Relaxed surfaces of GaGe2Si3Ni3 (Imm2)

Miller indices refer to the conventional cell with roughly a = 3.9 Å, b = 11.6 Å, c = 5.5 Å. A slab's termination, or an adsorbate's site, needn't be the most stable one. Unless it was free, the lattice is the bulk crystal's, which may come from another functional.

A (010) slab (3 Ga, 6 Ge, 9 Ni and 9 Si atoms), relaxed in r2SCAN:
27
Lattice="3.9013 0 0 0 5.4909 0 0 0 29.6729" pbc="T T F"
Ge 1.951 2.902 6.875
Ni 0 1.391 7.052
Si 1.951 5.466 7.104
Si 0 2.74 8.892
Ga 0 5.472 8.951
Ni 1.951 4.065 9.054
Ni 0 1.382 10.944
Ge 1.951 2.727 10.95
Si 1.951 5.485 10.895
Si 0 2.742 12.912
Ni 1.951 4.121 12.883
Ge 0 5.478 12.863
Ni 0 1.326 14.836
Ga 1.951 2.727 14.836
Si 1.951 5.47 14.836
Si 0 2.742 16.761
Ni 1.951 4.121 16.79
Ge 0 5.478 16.81
Ni 0 1.382 18.729
Ge 1.951 2.727 18.723
Si 1.951 5.485 18.778
Ni 1.951 4.065 20.619
Ga 0 5.472 20.722
Si 0 2.74 20.781
Ni 0 1.391 22.621
Si 1.951 5.466 22.569
Ge 1.951 2.902 22.798

A (031) slab (4 Ga, 8 Ge, 12 Ni and 12 Si atoms), relaxed in r2SCAN with the first 18 atoms held:
36
Lattice="3.9013 0 0 1.9507 10.113 0 0 0 25.1734" pbc="T T F"
Si 3.901 2.226 10.202
Si 1.951 5.585 10.247
Si 3.901 9.006 10.176
Ni 1.951 3.326 10.986
Ni 3.901 6.751 10.997
Ni 1.951 10.096 11.034
Ge 1.951 1.098 11.811
Ga 3.901 4.475 11.804
Ge 1.951 7.85 11.797
Si 1.951 3.365 13.362
Si 3.901 6.698 13.388
Si 1.951 10.057 13.433
Ni 1.951 1.11 14.183
Ni 3.901 4.455 14.22
Ni 1.951 7.798 14.172
Ge 3.901 2.209 14.983
Ge 1.951 5.57 14.997
Ga 3.901 8.946 14.99
Si 3.901 4.502 7.132
Si 1.951 1.099 7.183
Si 1.951 7.873 7.159
Ni 3.901 2.263 7.805
Ni 1.951 5.622 7.849
Ni 3.901 8.961 7.805
Ga 0 0.001 8.609
Ge 1.951 3.365 8.593
Ge 3.901 6.733 8.611
Si 1.951 1.034 16.626
Si 1.951 7.844 16.592
Si 3.901 4.463 16.686
Ni 3.901 2.168 17.313
Ni 1.951 5.613 17.339
Ni 3.901 8.926 17.374
Ga 1.951 3.318 18.077
Ge 3.901 6.688 18.167
Ge 1.951 10.072 18.165

A (101) slab (4 Ga, 8 Ge, 12 Ni and 12 Si atoms), relaxed in r2SCAN with the first 18 atoms held:
36
Lattice="6.7357 0 0 -3.3679 5.8682 0 0 0 25.1116" pbc="T T F"
Ga 4.479 0 10.171
Ge 1.11 1.965 10.17
Ge 4.478 3.903 10.17
Ni 2.199 0 10.944
Ni -1.127 1.978 10.973
Ni 2.241 3.89 10.973
Si 6.704 0 11.752
Si 3.349 1.913 11.761
Si -0.019 3.955 11.761
Ga 2.219 0 13.351
Ge 5.586 1.965 13.351
Ge 2.218 3.903 13.351
Ni 6.675 0 14.124
Ni 3.349 1.978 14.154
Ni -0.019 3.89 14.154
Si 4.444 0 14.932
Si 1.089 1.913 14.941
Si 4.457 3.955 14.941
Ge 3.352 1.96 6.98
Ge -0.016 3.908 6.98
Ga 6.733 0 7.091
Ni 4.456 0 7.802
Ni 1.117 1.98 7.835
Ni 4.485 3.888 7.835
Si 2.247 0 8.528
Si 5.586 1.942 8.535
Si 2.218 3.926 8.535
Ga 6.689 0 16.541
Ge 3.342 1.963 16.541
Ge -0.026 3.905 16.541
Ni 4.422 0 17.323
Ni 1.102 1.973 17.318
Ni 4.47 3.895 17.318
Si 2.184 0 17.977
Si 5.586 1.936 17.988
Si 2.218 3.932 17.988

A (100) slab (6 Ga, 12 Ge, 18 Ni and 18 Si atoms), relaxed in r2SCAN:
54
Lattice="5.4909 0 0 0 11.7363 0 0 0 23.7333" pbc="T T F"
Ga 5.366 0 6.884
Ge 5.342 3.902 6.869
Ge 5.342 7.834 6.869
Si 2.747 0 6.963
Ni 1.389 1.991 7.042
Ni 1.354 5.868 7.038
Ni 1.389 9.745 7.042
Si 2.797 3.948 7.051
Si 2.797 7.788 7.051
Si 5.489 1.937 8.87
Ge 2.78 1.957 8.893
Ga 2.777 5.868 8.924
Si 5.479 5.868 8.868
Ge 2.78 9.779 8.893
Si 5.489 9.799 8.87
Ni 4.099 0 9.006
Ni 4.155 3.894 9.046
Ni 4.155 7.842 9.046
Ni 1.409 1.979 10.835
Ni 1.409 9.757 10.835
Ga 0.03 0 10.901
Si 2.742 0 10.909
Ge 0.029 3.903 10.932
Si 2.764 3.954 10.926
Ni 1.345 5.868 10.867
Ge 0.029 7.833 10.932
Si 2.764 7.782 10.926
Si 0.018 1.914 12.807
Ge 2.774 1.965 12.801
Ga 2.775 5.868 12.832
Si 5.488 5.868 12.825
Si 0.018 9.822 12.807
Ge 2.774 9.771 12.801
Ni 4.09 0 12.866
Ni 4.155 3.889 12.898
Ni 4.155 7.848 12.898
Ni 1.41 1.974 14.688
Ni 1.354 5.868 14.727
Ni 1.41 9.762 14.688
Ga 0.032 0 14.809
Ge 0.034 3.911 14.84
Ge 0.034 7.825 14.84
Si 2.733 0 14.865
Si 2.744 3.931 14.863
Si 2.744 7.805 14.863
Ni 4.1 0 16.695
Si 0.051 1.92 16.682
Ni 4.135 3.877 16.691
Ni 4.135 7.859 16.691
Si 0.051 9.816 16.682
Si 0.001 5.868 16.77
Ga 2.62 5.868 16.85
Ge 2.596 1.966 16.865
Ge 2.596 9.77 16.865

A (051) slab (5 Ga, 10 Ge, 15 Ni and 15 Si atoms), relaxed in r2SCAN with the first 17 atoms held:
45
Lattice="3.9013 0 0 1.9507 14.9289 0 0 0 25.0992" pbc="T T F"
Si 3.901 4.082 10.508
Ga 1.951 9.883 10.907
Ni 1.951 5.331 11.112
Si 1.951 0.755 11.307
Ge 3.901 6.585 11.634
Ni 3.901 2.055 11.791
Si 1.951 12.393 11.98
Ge 1.951 3.299 12.337
Ni 3.901 13.635 12.511
Si 3.901 9.131 12.666
Ga 0 0.003 13.065
Ni 1.951 10.38 13.271
Si 1.951 5.804 13.465
Ge 3.901 11.634 13.793
Ni 3.901 7.104 13.949
Si 3.901 2.513 14.138
Ge 1.951 8.348 14.496
Si 3.902 5.704 7.222
Ni 1.951 6.942 7.606
Si 1.951 2.337 7.802
Ge 3.901 8.315 7.962
Ni 3.901 3.561 8.229
Si 1.95 13.948 8.49
Ga 1.95 4.848 8.74
Ni 1.951 0.276 8.956
Si 3.903 10.58 9.154
Ge 3.902 1.527 9.455
Ni 1.951 11.879 9.585
Si 1.951 7.395 9.818
Ge 3.9 13.152 10.16
Ni 3.901 8.572 10.427
Ni 1.951 3.768 14.586
Si 3.901 14.208 14.864
Ga 3.901 5.014 15.181
Ni 3.9 0.563 15.423
Si 1.95 10.9 15.684
Ge 1.949 1.839 16.079
Ni 3.901 12.173 16.063
Si 3.901 7.492 16.379
Ge 1.95 13.424 16.63
Ni 1.95 8.758 16.775
Si 1.951 4.27 16.919
Ga 3.9 10.075 17.266
Ni 3.901 5.446 17.474
Ge 1.949 6.735 18.054

A (132) slab (6 Ga, 12 Ge, 18 Ni and 18 Si atoms), relaxed in r2SCAN with the first 18 atoms held:
54
Lattice="6.7659 0 0 -0.0215 9.541 0 0 0 23.7651" pbc="T T F"
Ge 3.384 0.006 10.906
Si 1.095 1.596 10.89
Ni 3.362 2.383 10.91
Ga 5.64 3.186 10.911
Si 3.418 4.776 10.933
Ni 5.65 5.593 10.885
Ge 1.13 6.367 10.915
Si 5.635 7.966 10.9
Ni 1.131 8.744 10.932
Si 4.532 1.613 12.848
Si 6.736 4.784 12.837
Ni 4.525 8.781 12.832
Ge 0.027 0.014 12.863
Ni 0.027 2.391 12.879
Ge 2.26 3.194 12.854
Ni 2.237 5.571 12.857
Ga 4.515 6.374 12.859
Si 2.294 7.964 12.88
Ge 5.782 3.108 6.849
Ga 1.235 6.263 6.905
Ge 3.521 9.423 6.853
Si 1.115 1.606 7.043
Si 3.344 4.781 7.016
Ni 1.145 8.753 7.027
Ni 3.418 2.358 7.079
Ni 5.619 5.565 7.078
Si 5.656 7.962 7.055
Si 4.576 1.581 8.908
Ge 2.268 3.189 8.929
Si 0.005 4.747 8.897
Ge 4.49 6.376 8.935
Si 2.243 7.96 8.871
Ga -0.011 9.538 8.934
Ni 0.019 2.406 9
Ni 4.479 8.749 9.023
Ni 2.265 5.558 9.054
Ni 3.412 2.431 14.717
Ni 1.107 8.742 14.739
Ga 3.408 0.03 14.829
Ge 5.657 3.182 14.845
Ni 5.676 5.559 14.765
Ge 1.132 6.369 14.83
Si 1.185 1.568 14.899
Si 3.435 4.804 14.874
Si 5.627 7.937 14.85
Si 4.476 1.603 16.729
Ni 0.007 2.37 16.706
Ni 2.293 5.615 16.702
Si 2.259 8.007 16.71
Ni 4.555 8.727 16.709
Si 0.045 4.772 16.756
Ga 2.393 3.114 16.865
Ge 4.677 6.249 16.921
Ge 0.142 9.462 16.899
